Relaxed structures from a DFT study of H on O's site in a stack of amorphous HfO2 and amorphous SiO2 between TiN(001) electrodes with 1.7 more O per nm²

They can include metastable forms and reference structures, such as a clean host or a free molecule. Learned potentials proposed many of the starting structures, and made any amorphous part.

A periodic cell (HHf35N65O121Si24Ti65), relaxed in r2SCAN:
311
Lattice="10.79 0 0 0 10.79 0 -0.2897 2.055 31.5144" pbc="T T T"
N 10.548 1.137 0.001
N 1.41 3.589 0.001
N 5.52 4.418 0.032
N 0.551 7.724 0.02
N 8.845 9.411 0.045
N 2.229 10.225 0.044
N 6.369 0.293 0.056
N 3.915 1.944 0.062
N 8.042 2.741 0.113
N 9.685 5.277 0.087
Ti 0.986 5.694 0.15
N 7.172 6.88 0.078
N 4.668 8.551 0.069
Ti 4.296 10.629 0.092
Ti 5.946 2.331 0.179
Ti 3.471 4.015 0.156
Ti 5.101 6.493 0.157
Ti 2.631 8.143 0.153
N 8.458 0.689 2.111
Ti 10.533 1.099 2.089
N 1.796 1.516 2.094
Ti 3.845 1.907 2.144
N 5.961 2.34 2.141
Ti 8.092 2.747 2.129
N 10.112 3.176 2.097
Ti 1.354 3.538 2.142
N 3.459 4.003 2.131
N 7.615 4.826 2.115
Ti 9.648 5.247 2.134
N 0.961 5.666 2.117
Ti 3.04 6.081 2.137
N 5.126 6.499 2.132
Ti 7.226 6.924 2.128
N 9.267 7.334 2.106
Ti 0.503 7.775 2.147
N 2.616 8.166 2.127
N 6.793 8.988 2.103
Ti 8.859 9.415 2.12
N 0.136 9.828 2.082
Ti 2.191 10.273 2.122
N 4.296 10.648 2.132
Ti 6.396 0.263 2.156
Ti 5.581 4.426 2.176
Ti 4.726 8.591 2.165
N 10.521 1.108 4.246
Ti 5.955 2.333 4.232
N 1.377 3.588 4.241
Ti 3.449 4.004 4.236
N 9.681 5.251 4.236
Ti 0.976 5.675 4.217
Ti 5.113 6.499 4.217
N 0.553 7.753 4.234
Ti 2.625 8.162 4.245
Ti 6.8 8.996 4.244
N 8.862 9.407 4.226
Ti 8.445 0.692 4.305
Ti 1.804 1.516 4.305
N 3.868 1.931 4.271
N 8.031 2.759 4.262
Ti 10.097 3.168 4.291
N 5.54 4.42 4.252
Ti 7.618 4.831 4.281
N 3.045 6.085 4.263
N 7.201 6.909 4.256
Ti 9.272 7.329 4.282
N 4.715 8.575 4.256
Ti 0.14 9.832 4.259
N 2.213 10.243 4.272
Ti 4.29 10.656 4.254
N 6.377 11.057 4.257
N 3.446 4.013 6.338
Ti 5.536 4.425 6.327
Ti 9.677 5.246 6.328
N 5.122 6.497 6.335
Ti 0.574 7.761 6.329
Ti 4.725 8.57 6.341
Ti 8.874 9.41 6.332
N 8.442 0.688 6.386
Ti 10.521 1.098 6.383
N 1.792 1.524 6.395
Ti 3.868 1.943 6.432
N 5.945 2.34 6.358
Ti 8.009 2.768 6.408
N 10.086 3.174 6.4
Ti 1.354 3.601 6.353
N 7.607 4.831 6.375
N 0.966 5.678 6.359
Ti 3.064 6.091 6.408
Ti 7.175 6.899 6.409
N 9.273 7.327 6.367
N 2.644 8.167 6.351
N 6.798 8.987 6.399
N 0.146 9.826 6.385
Ti 2.213 10.235 6.427
N 4.296 10.647 6.385
Ti 6.372 11.043 6.36
Ti 8.414 0.639 8.447
Ti 5.919 2.356 8.439
Ti 10.097 3.231 8.448
Ti 3.429 4.032 8.384
N 5.514 4.429 8.387
N 9.682 5.258 8.435
Ti 0.895 5.7 8.44
Ti 5.158 6.51 8.414
Ti 9.326 7.323 8.366
Ti 2.648 8.158 8.423
N 4.759 8.581 8.423
N 8.884 9.391 8.416
Ti 4.369 10.579 8.404
Ti 1.738 1.582 8.451
N 1.336 3.633 8.469
Ti 7.604 4.797 8.451
N 3.049 6.092 8.532
N 0.556 7.752 8.45
Ti 6.834 9.032 8.52
Ti 0.106 9.764 8.468
N 6.363 11.047 8.489
N 10.518 1.104 8.575
N 3.844 1.925 8.553
N 8.007 2.751 8.622
N 7.232 6.903 8.558
N 2.253 10.235 8.736
O 8.502 0.688 10.499
O 5.822 2.503 10.501
O 7.618 4.793 10.525
O 2.894 8.081 10.463
O 0.165 9.877 10.498
O 1.653 1.921 10.616
O 3.106 4.028 10.574
O 0.954 5.827 10.594
O 5.166 6.449 10.577
H 9.203 7.075 10.571
O 7.229 8.851 10.623
Hf 3.847 2.108 10.691
O 10.074 3.043 10.707
Hf 3.222 6.116 10.673
Hf 7.106 6.774 10.719
Hf 7.771 2.771 10.903
Hf 2.157 9.814 10.996
Hf 10.581 0.993 11.087
O 3.973 10.843 11.205
Hf 1.014 3.935 11.395
Hf 7.919 10.131 12.04
Hf 10.49 7.052 12.095
O 1.361 8.143 12.398
O 6.807 1.115 12.479
O 1.323 11.084 12.493
O 10.462 5.035 12.646
O 2.621 5.487 12.624
O 9.433 1.038 12.734
O 9.359 8.739 12.725
O 3.824 2.126 12.759
O 7.176 6.637 12.84
O 7.981 3.44 12.85
O 6.105 9.485 12.918
O 5.105 4.446 13.166
Hf 4.927 11.168 13.176
O 1.365 3.157 13.469
Hf 6.867 4.816 13.814
Hf 2.328 7.148 13.846
O 4.181 7.683 13.84
Hf 3.392 3.903 13.974
Hf 8.041 1.725 14.092
O 10.535 6.968 14.179
Hf 6.142 7.893 14.168
Hf 1.845 1.036 14.29
O 3.359 10.36 14.274
O 8.215 10.365 14.389
Hf -0.108 4.65 14.621
Hf 9.826 8.965 14.767
O 5.953 11.617 14.933
O 1.825 5.463 15.037
O 0.218 10.702 14.99
O 3.511 2.086 15.107
O 9.683 2.888 15.055
O 6.781 3.215 15.184
O 6.085 6.147 15.225
O 1.746 8.364 15.389
O 8.571 5.157 15.482
O 8.014 8.087 15.459
O 4.22 4.251 15.82
O 5.534 9.064 15.777
Hf 3.543 9.198 16.096
O 8.193 1.424 16.24
O 1.269 2.01 16.211
Hf 5.115 2.279 16.263
Hf 7.133 10.299 16.259
Hf 10.257 1.1 16.543
O 3.491 7.033 16.515
O -0.017 5.271 16.729
O 10.329 7.861 16.682
Hf 8.212 3.477 16.782
Hf 1.417 6.785 16.806
Hf 5.019 5.727 16.864
Hf 8.629 6.691 16.889
O 9.205 10.065 16.895
O 3.131 10.859 16.962
O 6.228 3.908 17.518
O 6.081 11.578 17.522
O 9.879 2.756 17.733
O 6.738 6.773 17.704
Hf 2.242 1.573 17.972
O 4.099 2.548 18.109
O 0.509 11.052 18.106
O 1.479 8.444 18.179
O 7.008 9.348 18.157
O 8.683 4.959 18.258
Hf 10.314 9.198 18.388
O 4.149 8.984 18.522
Hf 0.072 4.282 18.59
O 1.615 5.773 18.622
O 4.482 6.226 18.762
O 9.146 7.455 18.975
O 1.494 3.093 19.072
Hf 5.755 7.945 19.065
O 7.527 2.14 19.163
Hf 5.806 3.09 19.317
Hf 7.032 11.005 19.33
Hf 2.528 9.181 19.703
O 9.01 10.342 19.904
O 2.733 11.319 19.866
Hf 2.952 5.74 20.108
Hf 8.421 5.927 20.118
O 5.332 12.02 20.144
O 0.454 9.299 20.369
O 10.163 4.784 20.541
O 7.039 4.328 20.555
O 4.582 4.494 20.631
O 6.313 6.686 20.63
O 6.308 9.396 20.612
O 3.065 7.593 20.696
Si 3.922 11.707 20.894
Si 10.019 10.04 21.169
Si 5.888 5.244 21.286
O 1.731 5.122 21.564
O 4.143 10.263 21.635
O 3.737 2.147 21.923
O -0.201 11.327 21.925
Si 0.299 4.538 21.951
O 8.419 6.234 22.036
Si 5.691 9.827 22.042
O 0.374 2.969 22.292
O 9.298 9.08 22.262
O 6.535 11.138 22.514
O 5.758 5.2 22.876
Si 0.446 1.542 23.005
O 10.378 5.194 23.249
O 5.646 8.746 23.226
O 1.978 11.9 23.34
Si 3.369 1.9 23.515
O 6.574 2.801 23.505
Si 8.935 5.895 23.517
O 0.651 8.485 23.599
Si 9.823 8.661 23.755
Si 6.233 12.047 23.848
O 3.195 9.211 24.026
Si 6.418 4.317 24.085
O 4.628 11.862 24.123
O 7.885 4.958 24.338
O 9.134 7.304 24.276
O 3.199 3.202 24.449
O 10.491 12.208 24.43
Si 4.622 8.576 24.47
Si 1.763 8.896 24.71
O 4.343 7.016 24.789
O 9.543 9.817 24.839
O 7.094 11.486 25.05
O 5.416 4.268 25.36
Si -0.221 10.925 25.447
O 1.244 10.219 25.459
O 1.965 7.665 25.748
Si 3.863 3.925 25.764
O 5.143 9.208 25.866
Si 3.301 6.798 26.04
O 2.982 5.244 26.061
Si 7.163 11.589 26.677
O 10.253 11.364 26.933
O 7.873 2.218 26.965
O 3.762 3.13 27.152
O 7.873 10.215 27.155
O 5.629 11.736 27.192
O 4.007 7.384 27.385
Si 4.92 8.738 27.433
O 8.206 4.818 27.598
O 8.669 7.505 27.619
O 1.698 12.454 27.637
O 10.179 3.022 27.832
Si 8.578 3.275 27.985
Si 0.118 12.376 28.029
Si 7.908 8.89 28.119
O 6.318 8.48 28.155
O 4.161 9.904 28.285
Si 2.829 2.561 28.369
Si 8.529 6.13 28.537
Si 4.997 11.286 28.616
O 3.925 12.403 29.208
O 2.091 3.532 29.402
O 8.083 2.918 29.477
O 9.791 5.648 29.453
O 8.666 9.297 29.479
O -0.092 11.808 29.5
O 7.33 6.509 29.565
O 6.23 11.064 29.59
Ti 8.134 2.772 31.297
Ti 1.602 3.584 31.273
Ti 9.875 5.27 31.28
Ti 8.939 9.357 31.293
Ti -0.146 11.854 31.349
Ti 7.276 6.849 31.375
N 2.752 8.136 31.503
Ti 6.49 11.068 31.453

A periodic cell (HHf35N65O121Si24Ti65), relaxed in r2SCAN:
311
Lattice="10.79 0 0 0 10.79 0 -0.2897 2.055 31.5144" pbc="T T T"
N 6.362 0.303 0.025
N 3.908 1.956 0.042
N 5.512 4.429 0.001
N 0.54 7.736 0.009
N 4.66 8.562 0.048
N 8.836 9.421 0.028
N 2.224 10.237 0.03
Ti 5.936 2.341 0.147
N 8.03 2.751 0.088
Ti 3.46 4.031 0.127
N 9.679 5.285 0.065
Ti 0.975 5.706 0.126
Ti 5.091 6.507 0.129
N 7.162 6.889 0.058
Ti 2.619 8.153 0.133
Ti 4.292 10.63 0.065
Ti 6.384 0.273 2.128
N 8.446 0.701 2.085
Ti 10.523 1.113 2.061
N 1.788 1.53 2.062
Ti 3.834 1.92 2.119
N 5.949 2.353 2.108
Ti 8.081 2.761 2.103
N 10.101 3.188 2.07
Ti 1.344 3.555 2.114
N 3.449 4.018 2.1
Ti 5.568 4.442 2.145
N 7.601 4.838 2.086
Ti 9.633 5.264 2.108
N 0.949 5.678 2.096
Ti 3.025 6.099 2.113
N 5.112 6.512 2.108
Ti 7.211 6.936 2.103
N 9.255 7.345 2.083
Ti 0.496 7.781 2.119
N 2.604 8.177 2.112
Ti 4.712 8.599 2.138
N 6.779 8.999 2.081
Ti 8.849 9.425 2.099
N 0.124 9.839 2.067
Ti 2.182 10.281 2.104
N 4.285 10.658 2.105
N 6.362 0.282 4.226
N 10.506 1.123 4.208
N 3.856 1.95 4.23
Ti 5.944 2.35 4.205
N 8.017 2.774 4.227
N 1.364 3.603 4.204
Ti 3.434 4.029 4.2
N 5.524 4.437 4.222
N 9.665 5.264 4.208
Ti 0.959 5.692 4.202
N 3.025 6.103 4.243
Ti 5.091 6.519 4.195
N 7.179 6.922 4.226
N 0.534 7.766 4.231
Ti 2.605 8.172 4.231
N 4.695 8.589 4.235
Ti 6.777 9.009 4.224
N 8.841 9.42 4.2
Ti 0.124 9.842 4.244
N 2.198 10.257 4.245
Ti 4.28 10.665 4.222
Ti 8.43 0.706 4.269
Ti 1.79 1.533 4.269
Ti 10.084 3.183 4.255
Ti 7.601 4.844 4.252
Ti 9.254 7.342 4.255
Ti 10.505 1.11 6.342
N 1.781 1.543 6.34
N 5.934 2.363 6.318
Ti 1.345 3.62 6.304
N 3.429 4.037 6.304
Ti 5.517 4.447 6.299
N 7.587 4.848 6.347
Ti 9.652 5.266 6.297
N 0.94 5.696 6.334
N 5.093 6.52 6.318
N 9.244 7.341 6.316
N 2.611 8.187 6.341
Ti 4.689 8.594 6.332
Ti 8.841 9.415 6.302
N 0.12 9.841 6.333
N 4.282 10.668 6.345
Ti 6.357 11.066 6.323
N 8.426 0.704 6.354
Ti 3.865 1.965 6.366
Ti 7.995 2.787 6.36
N 10.074 3.189 6.365
Ti 3.034 6.119 6.4
Ti 7.151 6.91 6.369
Ti 0.535 7.778 6.36
N 6.766 9.001 6.373
Ti 2.202 10.252 6.383
Ti 9.217 7.315 8.326
Ti 8.387 0.662 8.417
Ti 1.748 1.617 8.383
Ti 5.938 2.388 8.388
Ti 10.102 3.223 8.42
N 1.332 3.634 8.408
Ti 3.394 4.084 8.354
N 5.493 4.457 8.354
Ti 7.597 4.798 8.428
N 9.651 5.257 8.392
Ti 0.864 5.671 8.405
Ti 5.118 6.536 8.399
Ti 2.627 8.188 8.404
N 4.699 8.608 8.446
N 8.847 9.412 8.385
Ti 0.055 9.834 8.368
Ti 4.378 10.627 8.365
N 10.51 1.117 8.535
N 3.858 1.973 8.482
N 3.009 6.135 8.541
N 7.177 6.903 8.526
Ti 6.783 9.046 8.499
N 6.357 11.078 8.454
N 8.011 2.765 8.592
N 0.469 7.776 8.572
N 2.254 10.258 8.63
H 9.162 7.12 10.304
O 1.806 1.55 10.443
O 5.864 2.56 10.419
O 0.193 9.848 10.442
O 8.522 0.683 10.484
O 3.071 4.088 10.515
O 7.613 4.805 10.482
O 7.104 8.833 10.547
Hf 3.89 2.238 10.647
O 0.904 5.896 10.553
O 5.1 6.533 10.577
O 2.42 8.144 10.597
O 10.168 3.069 10.679
Hf 3.153 6.147 10.687
Hf 7.074 6.757 10.746
Hf 2.314 10.19 10.838
Hf 0.093 7.863 10.923
Hf 7.768 2.775 10.966
Hf 10.562 1.045 11.064
O 4.144 10.939 11.079
Hf 0.842 4.148 11.693
Hf 7.762 10.123 11.971
O 6.828 1.192 12.41
O 9.283 8.773 12.359
O 1.263 11.045 12.434
O 4.002 2.262 12.642
O 2.484 5.47 12.591
O 9.5 1.304 12.696
O 0.896 8.187 12.704
O 7.006 6.659 12.813
O 5.948 9.533 12.825
O 7.864 3.539 12.855
O 10.415 4.986 12.879
Hf 4.917 11.324 13.208
O 1.505 2.957 13.327
O 5.034 4.59 13.28
O 3.786 7.675 13.8
Hf 1.872 7.011 13.919
Hf 5.708 7.852 13.948
Hf 3.333 3.927 14.042
Hf 6.813 4.876 13.957
Hf 8.08 1.788 14.075
O 3.283 10.398 14.132
O 8.21 10.345 14.171
Hf 1.748 1.04 14.275
Hf 9.862 8.873 14.337
O 10.455 6.925 14.637
Hf 10.456 4.836 14.863
O 5.996 11.62 14.868
O 3.548 2.033 14.979
O 0.071 10.652 14.977
O 9.615 2.985 15.081
O 1.734 5.271 15.053
O 6.759 3.208 15.25
O 5.965 6.293 15.22
O 1.665 8.377 15.451
O 8.44 5.211 15.649
O 8.224 8.283 15.571
O 5.503 9.052 15.568
O 4.18 4.229 15.887
Hf 3.497 9.2 15.874
O 8.253 1.332 16.089
Hf 7.183 10.208 16.125
O 1.296 1.862 16.201
Hf 5.098 2.23 16.264
O 3.458 7.134 16.604
Hf 10.245 11.831 16.617
Hf 8.141 3.397 16.938
O -0.096 5.483 16.934
Hf 4.979 5.768 16.903
O 3.244 10.801 16.898
Hf 8.686 6.808 16.991
O 10.345 8.073 17.023
Hf 1.366 6.988 17.052
O 6.127 11.528 17.376
O 6.157 3.95 17.555
O 8.922 10.399 17.566
O 9.941 2.76 17.687
O 6.729 6.722 17.69
Hf 2.286 1.454 18.008
O 6.827 9.258 18.044
O 4.135 2.443 18.125
O 0.574 10.993 18.148
O 8.695 4.901 18.373
O 1.527 8.436 18.477
Hf 0.088 4.278 18.658
O 1.632 5.734 18.732
Hf 10.315 9.278 18.656
O 4.467 6.216 18.816
O 7.577 2.176 18.853
O 4.178 8.973 18.878
O 1.511 3.023 18.998
O 9.033 7.465 19.137
Hf 5.79 7.894 19.132
Hf 7.228 10.919 19.11
Hf 5.83 3.045 19.308
O 2.815 11.296 19.91
Hf 2.603 9.112 20.011
O 9.029 10.359 20.138
O 5.499 11.936 20.088
Hf 2.987 5.679 20.197
Hf 8.433 5.867 20.201
O 7.074 4.191 20.632
O 4.62 4.415 20.646
O 10.211 4.728 20.622
O 0.455 9.298 20.603
O 6.496 9.345 20.59
O 6.364 6.566 20.667
O 3.072 7.461 20.943
Si 4.085 11.643 20.851
Si 5.925 5.132 21.329
Si 10 10.002 21.398
O 1.796 4.984 21.641
O 4.278 10.191 21.599
O 3.895 2.058 21.916
Si 0.339 4.478 22.027
Si 5.846 9.771 22
O 8.46 6.18 22.131
O 10.547 11.275 22.172
O 0.369 2.913 22.389
O 9.253 9.011 22.435
O 6.627 11.097 22.518
O 5.792 5.121 22.921
Si 0.504 1.518 23.139
O 5.731 8.706 23.204
O 10.447 5.162 23.327
O 2.058 11.873 23.34
Si 3.468 1.841 23.494
O 6.635 2.742 23.536
Si 8.992 5.837 23.598
O 0.677 8.442 23.657
Si 6.299 11.985 23.847
Si 9.853 8.588 23.889
O 3.243 9.154 23.992
Si 6.48 4.252 24.121
O 4.698 11.788 24.139
O 3.299 3.154 24.421
O 7.942 4.885 24.401
O 9.192 7.221 24.412
Si 4.686 8.541 24.43
O -0.161 12.199 24.604
Si 1.83 8.85 24.723
O 4.421 6.98 24.771
O 9.622 9.764 24.963
O 7.161 11.427 25.052
O 5.489 4.21 25.405
O 1.342 10.166 25.512
Si -0.125 10.864 25.545
Si 3.926 3.878 25.749
O 2.042 7.616 25.751
O 5.182 9.181 25.84
O 3.05 5.202 26.035
Si 3.382 6.753 26.019
Si 7.196 11.571 26.667
O 7.902 2.204 26.948
O 10.308 11.27 27.032
O 3.791 3.094 27.143
O 7.904 10.212 27.172
O 5.659 11.727 27.174
O 4.077 7.341 27.37
Si 4.958 8.715 27.404
O 8.236 4.809 27.577
O 8.7 7.5 27.613
O 1.72 12.435 27.642
O 10.202 3.001 27.812
Si 8.603 3.265 27.96
Si 0.146 12.365 28.046
O 6.348 8.475 28.149
Si 7.935 8.882 28.111
O 4.187 9.882 28.253
Si 2.854 2.546 28.355
Si 8.548 6.122 28.515
Si 5.012 11.269 28.586
O 3.941 12.382 29.198
O 2.111 3.524 29.384
O 9.803 5.644 29.441
O 8.1 2.919 29.455
O 7.342 6.498 29.539
O 8.685 9.288 29.478
O -0.071 11.838 29.529
O 6.237 11.053 29.574
Ti 1.601 3.593 31.238
Ti 8.123 2.782 31.273
Ti 9.873 5.278 31.266
Ti 7.266 6.854 31.34
Ti 8.937 9.366 31.283
Ti 6.487 11.078 31.425
Ti -0.153 11.868 31.357
N 10.253 3.204 31.502
N 1.115 5.653 31.489
N 2.742 8.149 31.477
